Relaxed crystal structures

Rh5HgGa4 (P4/mmm), relaxed in r2SCAN:
{"group": "P4/mmm", "cell": {"a": 2.997, "c": 15.811}, "sites": [["Rh", "1a", 0, 0, 0], ["Rh", "2g", 0, 0, 0.1881], ["Rh", "2g", 0, 0, 0.3747], ["Hg", "1d", 0.5, 0.5, 0.5], ["Ga", "2h", 0.5, 0.5, 0.096], ["Ga", "2h", 0.5, 0.5, 0.2889]]}

Sc5Rh4Ag (P4/mmm), relaxed in r2SCAN:
{"group": "P4/mmm", "cell": {"a": 3.198, "c": 16.856}, "sites": [["Sc", "1a", 0, 0, 0], ["Sc", "2g", 0, 0, 0.1922], ["Sc", "2g", 0, 0, 0.385], ["Rh", "2h", 0.5, 0.5, 0.0963], ["Rh", "2h", 0.5, 0.5, 0.2904], ["Ag", "1d", 0.5, 0.5, 0.5]]}

FeRh5Al4 (P4/mmm), relaxed in r2SCAN:
{"group": "P4/mmm", "cell": {"a": 2.976, "c": 14.947}, "sites": [["Fe", "1a", 0, 0, 0], ["Rh", "1d", 0.5, 0.5, 0.5], ["Rh", "2h", 0.5, 0.5, 0.102], ["Rh", "2h", 0.5, 0.5, 0.3013], ["Al", "2g", 0, 0, 0.1997], ["Al", "2g", 0, 0, 0.4]]}

Rh5CdGa4 (P4/mmm), relaxed in r2SCAN:
{"group": "P4/mmm", "cell": {"a": 3.006, "c": 15.576}, "sites": [["Rh", "1a", 0, 0, 0], ["Rh", "2g", 0, 0, 0.1904], ["Rh", "2g", 0, 0, 0.3792], ["Cd", "1d", 0.5, 0.5, 0.5], ["Ga", "2h", 0.5, 0.5, 0.0971], ["Ga", "2h", 0.5, 0.5, 0.2923]]}

RhGa (Pm-3m), no spin, relaxed in r2SCAN:
{"group": "Pm-3m", "cell": {"a": 8.959}, "sites": [["Rh", "6e", 0.3343, 0, 0], ["Rh", "12i", 0, 0.3342, 0.3342], ["Rh", "8g", 0.3302, 0.3302, 0.3302], ["Ga", "8g", 0.1609, 0.1609, 0.1609], ["Ga", "12j", 0.5, 0.1672, 0.1672], ["Ga", "6f", 0.177, 0.5, 0.5]]}

RhGa (Pm-3m), relaxed in revTPSS:
{"group": "Pm-3m", "cell": {"a": 2.994}, "sites": [["Rh", "1a", 0, 0, 0], ["Ga", "1b", 0.5, 0.5, 0.5]]}
